Relaxed surfaces of GaSbSn (P63mc)

Miller indices refer to the conventional cell with roughly a = 4.4 Å, c = 21.9 Å. A slab's termination, or an adsorbate's site, needn't be the most stable one. Unless it was free, the lattice is the bulk crystal's, which may come from another functional.

A (10-10) slab (12 Ga, 12 Sb and 12 Sn atoms), relaxed in r2SCAN+rVV10:
36
Lattice="4.4104 0 0 0 21.8232 0 0 0 23.1922" pbc="T T F"
Sn 2.205 17.249 6.526
Sb 2.205 2.62 6.949
Sb 2.205 10.214 7.03
Sn 2.205 7.541 7.653
Ga 2.205 14.895 7.735
Ga 2.205 0.212 7.816
Sn 0 5.97 8.223
Ga 0 3.26 8.348
Sn 0 17.838 8.264
Ga 0 10.869 8.417
Sb 0 13.551 8.513
Sb 0 20.726 8.49
Sb 0 2.556 10.917
Sn 0 7.161 10.862
Sb 0 9.991 10.929
Sn 0 17.031 10.96
Ga 0 21.711 10.996
Ga 0 14.379 11.069
Ga 2.205 3.468 12.123
Sn 2.205 6.119 12.232
Ga 2.205 10.8 12.196
Sb 2.205 13.467 12.275
Sn 2.205 18.073 12.33
Sb 2.205 20.903 12.263
Sb 2.205 2.639 14.679
Sb 2.205 9.814 14.702
Ga 2.205 14.172 14.845
Ga 2.205 21.78 14.775
Sn 2.205 6.927 14.929
Sn 2.205 16.882 14.97
Ga 0 11.124 15.376
Ga 0 3.983 15.457
Sn 0 18.453 15.539
Sb 0 13.531 16.244
Sb 0 21.126 16.163
Sn 0 6.337 16.666

A (11-20) slab (20 Ga, 20 Sb and 20 Sn atoms), relaxed in r2SCAN+rVV10:
60
Lattice="7.639 0 0 0 21.8232 0 0 0 23.1008" pbc="T T F"
Sn 5.453 6.164 6.519
Sn 2.186 17.075 6.519
Sb 2.437 2.691 7.061
Sb 2.53 9.959 7.072
Sb 5.202 13.603 7.061
Sb 5.109 20.87 7.072
Sn 3.067 7.244 7.542
Sn 4.572 18.155 7.542
Ga 4.756 3.827 7.664
Ga 2.883 14.739 7.664
Ga 2.906 0.26 7.777
Ga 4.733 11.172 7.777
Sn 6.16 7.168 9.169
Sn 1.479 18.08 9.169
Ga 1.278 3.443 9.341
Sn 1.158 6.099 9.255
Ga 1.399 10.808 9.322
Ga 6.361 14.354 9.341
Sn 6.481 17.011 9.255
Ga 6.24 21.719 9.322
Sb 6.371 2.562 9.371
Sb 6.458 9.985 9.379
Sb 1.268 13.473 9.371
Sb 1.181 20.897 9.379
Sb 2.52 2.594 11.55
Ga 5.077 3.436 11.55
Sn 5.058 6.106 11.55
Sn 2.446 7.146 11.55
Sb 2.601 9.977 11.55
Ga 5.15 10.833 11.55
Sb 5.119 13.506 11.55
Ga 2.562 14.348 11.55
Sn 2.581 17.018 11.55
Sn 5.194 18.058 11.55
Sb 5.038 20.889 11.55
Ga 2.489 21.745 11.55
Sb 6.371 2.562 13.729
Sb 6.458 9.985 13.722
Sb 1.268 13.473 13.729
Sb 1.181 20.897 13.722
Ga 1.278 3.443 13.759
Sn 1.158 6.099 13.846
Ga 1.399 10.808 13.779
Ga 6.361 14.354 13.759
Sn 6.481 17.011 13.846
Ga 6.24 21.719 13.779
Sn 6.16 7.168 13.931
Sn 1.479 18.08 13.931
Ga 2.906 0.26 15.324
Ga 4.733 11.172 15.324
Ga 4.756 3.827 15.437
Ga 2.883 14.739 15.437
Sn 3.067 7.244 15.559
Sn 4.572 18.155 15.559
Sb 2.437 2.691 16.04
Sb 2.53 9.959 16.028
Sb 5.202 13.603 16.04
Sb 5.109 20.87 16.028
Sn 5.453 6.164 16.582
Sn 2.186 17.075 16.582

A (21-30) slab (32 Ga, 32 Sb and 32 Sn atoms), relaxed in r2SCAN+rVV10:
96
Lattice="11.6688 0 0 0 21.8232 0 0 0 24.8667" pbc="T T F"
Sn 2.279 17.057 6.361
Sb 2.405 2.699 7.071
Sn 5.556 6.113 7.057
Sb 2.507 9.979 7.121
Sb 5.11 13.644 7.608
Sb 5.009 20.822 7.589
Sn 3.075 7.279 7.67
Ga 2.715 14.771 7.724
Ga 2.763 0.282 7.878
Sn 10.043 17.212 7.94
Sn 4.298 18.121 7.981
Ga 4.584 3.804 8.081
Ga 4.509 11.217 8.223
Sb 9.964 2.675 8.387
Sb 10.032 10.146 8.414
Sn 1.047 17.947 8.889
Sn 0.935 6.035 9.017
Sn 10.205 7.453 8.957
Ga 0.787 3.365 9.099
Ga 0.879 10.756 9.097
Sb 0.876 13.457 9.15
Ga 10.244 14.823 9.123
Sb 0.828 20.809 9.122
Ga 10.167 0.245 9.177
Sn 5.578 7.218 9.816
Sn 5.898 17.046 10.049
Ga 5.722 21.684 9.999
Sb 5.845 2.533 10.056
Sb 5.941 10.025 10.087
Ga 5.813 14.398 10.067
Sn 8.153 6.062 10.241
Sn 8.55 18.004 10.265
Ga 8.376 3.388 10.406
Ga 8.493 10.868 10.455
Sb 8.335 13.529 10.504
Sb 8.252 20.835 10.501
Sn 1.798 17.008 11.439
Sb 1.67 2.571 11.484
Sn 1.635 7.147 11.548
Sb 1.732 9.978 11.498
Ga 1.726 14.351 11.536
Ga 1.649 21.723 11.516
Ga 4.173 3.445 11.954
Sn 4.196 6.112 12.016
Ga 4.236 10.827 11.999
Sb 4.219 13.497 12.022
Sb 4.145 20.888 12.009
Sn 4.295 18.061 12.136
Sn 9.041 7.15 12.731
Sb 9.117 2.586 12.844
Sb 9.191 9.976 12.857
Ga 9.163 14.357 12.912
Sn 9.139 17.023 12.851
Ga 9.1 21.739 12.868
Ga 11.61 3.439 13.33
Sn 0.032 18.058 13.319
Sn 11.538 6.096 13.428
Ga 0.018 10.812 13.351
Sb 11.666 13.483 13.382
Sb 11.603 20.889 13.368
Sb 5 2.617 14.363
Sb 5.083 9.924 14.366
Ga 4.843 21.779 14.411
Ga 4.959 14.3 14.461
Sn 4.786 7.092 14.601
Sn 5.182 16.974 14.625
Ga 7.523 3.486 14.8
Sn 7.437 6.134 14.818
Sb 7.491 13.445 14.811
Sb 7.395 20.936 14.78
Ga 7.613 10.773 14.868
Sn 7.758 18.129 15.05
Sb 0.791 2.545 15.717
Ga 3.092 3.911 15.744
Sb 0.839 9.898 15.745
Ga 3.169 11.156 15.69
Ga 0.88 14.277 15.768
Sn 0.732 16.946 15.849
Ga 0.788 21.667 15.77
Sn 3.131 18.364 15.909
Sn 0.62 7.036 15.978
Sb 3.372 13.587 16.48
Sb 3.303 21.058 16.453
Ga 8.827 0.306 16.643
Ga 8.752 14.716 16.785
Sn 3.293 6.3 16.927
Sn 9.038 7.21 16.885
Ga 10.573 11.194 16.988
Ga 10.621 3.859 17.142
Sn 10.26 18.191 17.196
Sb 8.226 2.732 17.259
Sb 8.327 9.91 17.278
Sb 10.829 20.89 17.746
Sb 10.931 13.61 17.795
Sn 7.78 17.025 17.81
Sn 11.057 6.145 18.506

A (11-22) slab (20 Ga, 20 Sb and 20 Sn atoms), relaxed in r2SCAN+rVV10 with the first 24 atoms held:
60
Lattice="7.639 0 0 0 22.2644 0 0 0 24.8769" pbc="T T F"
Sb 2.546 1.713 10.555
Sb 1.273 12.845 10.555
Ga 5.093 2.565 10.728
Ga 6.366 13.697 10.728
Sn 5.093 5.162 11.252
Sn 6.366 16.294 11.252
Sn 2.546 6.204 11.463
Sn 1.273 17.336 11.463
Sb 2.546 8.977 12.023
Sb 1.273 20.109 12.023
Ga 5.093 9.806 12.191
Ga 6.366 20.938 12.191
Sb 6.366 1.276 12.717
Sb 5.093 12.408 12.717
Ga 1.273 2.128 12.889
Ga 2.546 13.261 12.889
Sn 1.273 4.725 13.414
Sn 2.546 15.857 13.414
Sn 6.366 5.767 13.624
Sn 5.093 16.9 13.624
Sb 6.366 8.54 14.185
Sb 5.093 19.672 14.185
Ga 1.273 9.369 14.352
Ga 2.546 20.502 14.352
Sn 3.449 6.912 7.385
Sn 0.37 18.044 7.385
Sb 2.599 9.664 7.651
Sb 1.221 20.796 7.651
Sb 6.212 2.222 8.335
Sb 5.246 13.354 8.335
Ga 4.708 10.835 8.609
Ga 6.75 21.968 8.609
Sn 1.195 5.81 8.958
Sn 6.019 6.692 9.036
Sn 2.624 16.943 8.958
Sn 5.44 17.824 9.036
Ga 0.859 3.196 9.16
Ga 2.96 14.328 9.16
Sb 6.457 9.371 9.944
Sb 5.002 20.503 9.944
Ga 1.395 10.215 9.958
Ga 2.424 21.347 9.958
Sb 2.604 0.855 14.797
Sb 1.216 11.987 14.797
Ga 5.133 1.727 15.058
Ga 6.325 12.859 15.058
Sn 5.264 4.298 15.767
Sn 2.722 5.648 15.782
Sn 6.195 15.431 15.767
Sn 1.097 16.78 15.782
Ga 4.654 9.352 15.993
Ga 6.805 20.484 15.993
Ga 0.671 1.67 16.385
Ga 3.149 12.802 16.385
Sb 2.339 8.32 16.564
Sb 1.48 19.452 16.564
Sn 0.39 4.282 16.725
Sn 3.43 15.415 16.725
Sb 6.161 0.423 17.165
Sb 5.298 11.556 17.165

A (11-21) slab (20 Ga, 20 Sb and 20 Sn atoms), relaxed in r2SCAN+rVV10 with the first 22 atoms held:
60
Lattice="7.639 0 0 3.8195 21.9344 0 0 0 25.1432" pbc="T T F"
Sb 8.912 20.633 10.715
Ga 6.366 21.475 10.8
Sb 2.546 2.182 11.067
Ga 5.093 3.047 11.155
Sn 5.093 5.683 11.421
Sn 2.546 6.741 11.528
Sb 2.546 9.555 11.812
Ga 5.093 10.397 11.898
Sb 5.093 13.038 12.164
Ga 2.546 13.904 12.252
Sn 10.185 16.54 12.518
Sn 5.093 17.597 12.625
Sb 5.093 20.411 12.909
Ga 10.185 21.254 12.995
Sb 6.366 1.96 13.261
Ga 1.273 2.825 13.349
Sn 1.273 5.461 13.615
Sn 6.366 6.519 13.722
Sb 6.366 9.333 14.006
Ga 8.912 10.176 14.092
Sb 8.912 12.817 14.358
Ga 6.366 13.682 14.446
Sn 3.447 7.023 7.375
Sb 2.596 9.786 7.386
Sn 9.826 17.107 7.541
Sb 5.174 13.569 7.735
Ga 4.685 11.077 8.234
Ga 2.875 14.662 8.453
Sb 5.198 20.821 8.489
Sn 4.572 18.084 8.679
Sb 6.209 2.506 8.782
Sn 1.195 6.116 9.071
Sn 6.007 6.978 9.055
Ga 6.803 0.04 9.235
Ga 0.871 3.533 9.518
Ga 9.021 10.543 9.628
Sb 6.437 9.731 9.692
Sb 8.898 13.206 10
Ga 6.353 14.09 10.059
Sn 6.451 16.745 10.275
Sn 9.08 17.832 10.26
Sn 6.438 16.314 14.773
Sn 9.085 17.324 14.994
Sb 8.847 20.148 15.034
Ga 6.274 20.949 15.224
Sb 2.584 1.681 15.369
Ga 5.112 2.596 15.556
Ga 4.647 10.377 15.707
Sn 2.728 6.599 15.89
Sn 5.257 5.233 15.98
Ga 2.899 13.888 16.185
Sb 2.355 9.335 16.382
Sb 5.223 12.707 16.649
Sn 4.573 17.263 16.633
Ga 10.544 21.116 16.789
Ga 0.668 2.688 16.857
Sn 8.021 5.321 16.94
Sb 5.138 19.912 17.391
Sn 9.813 16.103 17.538
Sb 6.172 1.505 17.766

A (20-21) slab (24 Ga, 24 Sb and 24 Sn atoms), relaxed in r2SCAN+rVV10 with the first 28 atoms held:
72
Lattice="4.4104 0 0 2.2052 43.8133 0 0 0 26.6429" pbc="T T F"
Sb 4.41 2.185 11.176
Ga 4.41 32.372 11.262
Sb 4.41 35.017 11.493
Sn 4.41 6.75 11.576
Sb 4.41 9.567 11.822
Sn 4.41 39.582 11.893
Sb 4.41 42.399 12.14
Ga 4.41 13.921 12.203
Sn 4.41 16.56 12.434
Ga 2.205 2.94 12.521
Sn 2.205 5.579 12.751
Ga 4.41 21.28 12.847
Sb 4.41 23.925 13.079
Ga 2.205 10.299 13.165
Sb 2.205 12.944 13.396
Sn 4.41 28.49 13.478
Sb 4.41 31.307 13.725
Sn 2.205 17.509 13.795
Sb 2.205 20.326 14.042
Ga 4.41 35.661 14.106
Sn 4.41 38.301 14.337
Ga 2.205 24.68 14.423
Sn 2.205 27.32 14.654
Ga 4.41 43.021 14.75
Sb 2.205 1.852 14.981
Ga 2.205 32.04 15.067
Sb 2.205 34.684 15.298
Sn 2.205 6.417 15.381
Sb 2.205 2.396 7.279
Sb 2.205 10.08 7.939
Sn 2.205 17.193 8.032
Ga 4.41 43.729 8.078
Sn 2.205 7.37 8.389
Sb 2.205 42.275 8.485
Ga 4.41 3.024 8.66
Sn 4.41 5.75 8.819
Ga 2.205 14.73 9
Sb 2.205 24.346 9.14
Ga 4.41 10.616 9.37
Sb 4.41 13.3 9.612
Ga 2.205 21.861 9.739
Sn 4.41 17.625 9.827
Sb 2.205 31.843 9.814
Sn 2.205 29.145 10.225
Sn 2.205 39.037 10.156
Sb 4.41 20.489 10.275
Ga 4.41 24.865 10.588
Sn 4.41 27.558 10.734
Ga 2.205 43.324 10.937
Ga 2.205 36.476 10.963
Sb 2.205 9.237 15.6
Ga 4.41 3.226 15.717
Sn 2.205 39.437 15.747
Ga 2.205 13.481 16.007
Sb 2.205 42.251 16.108
Sn 2.205 16.153 16.346
Ga 4.41 10.465 16.38
Ga 2.205 20.962 16.633
Sb 2.205 23.637 16.875
Sn 4.41 5.536 17.039
Sn 4.41 17.632 17.101
Sb 4.41 12.801 17.396
Sn 2.205 27.97 17.398
Sb 2.205 30.859 17.477
Ga 4.41 24.944 17.719
Ga 2.205 35.336 17.891
Sb 4.41 20.22 17.979
Ga 4.41 32.142 18.234
Sn 4.41 39.897 18.231
Sn 2.205 38.005 18.313
Sn 4.41 27.201 19.094
Sb 4.41 34.497 19.2

A (10-11) slab (12 Ga, 12 Sb and 12 Sn atoms), relaxed in r2SCAN+rVV10 with the first 15 atoms held:
36
Lattice="4.4104 0 0 2.2052 22.155 0 0 0 26.1875" pbc="T T F"
Ga 2.205 21.261 10.902
Sb 4.41 1.721 11.36
Sn 4.41 17.422 11.523
Sb 4.41 20.208 12.011
Sn 4.41 6.235 12.15
Sb 4.41 9.021 12.638
Ga 2.205 2.358 12.764
Sn 2.205 4.968 13.221
Ga 4.41 13.326 13.391
Sn 4.41 15.936 13.848
Ga 2.205 9.635 14.038
Sb 2.205 12.25 14.495
Ga 4.41 20.603 14.665
Sb 2.205 1.063 15.122
Sn 2.205 16.764 15.285
Sb 2.205 2.241 7.496
Ga 4.41 21.86 8.086
Sb 2.205 20.382 8.379
Sb 2.205 9.851 8.797
Ga 4.41 2.768 8.922
Sn 2.205 7.117 9.006
Sn 4.41 5.465 9.326
Sn 2.205 17.037 9.739
Ga 4.41 10.264 10.275
Ga 2.205 14.412 10.314
Sb 4.41 12.926 10.744
Sb 2.205 19.574 15.885
Sn 2.205 5.371 16.006
Ga 4.41 2.295 16.069
Sb 2.205 8.248 16.338
Ga 2.205 12.662 17.142
Ga 4.41 9.461 17.2
Sn 4.41 4.439 17.627
Sn 2.205 15.3 17.81
Sn 4.41 17.219 17.799
Sb 4.41 11.724 18.379
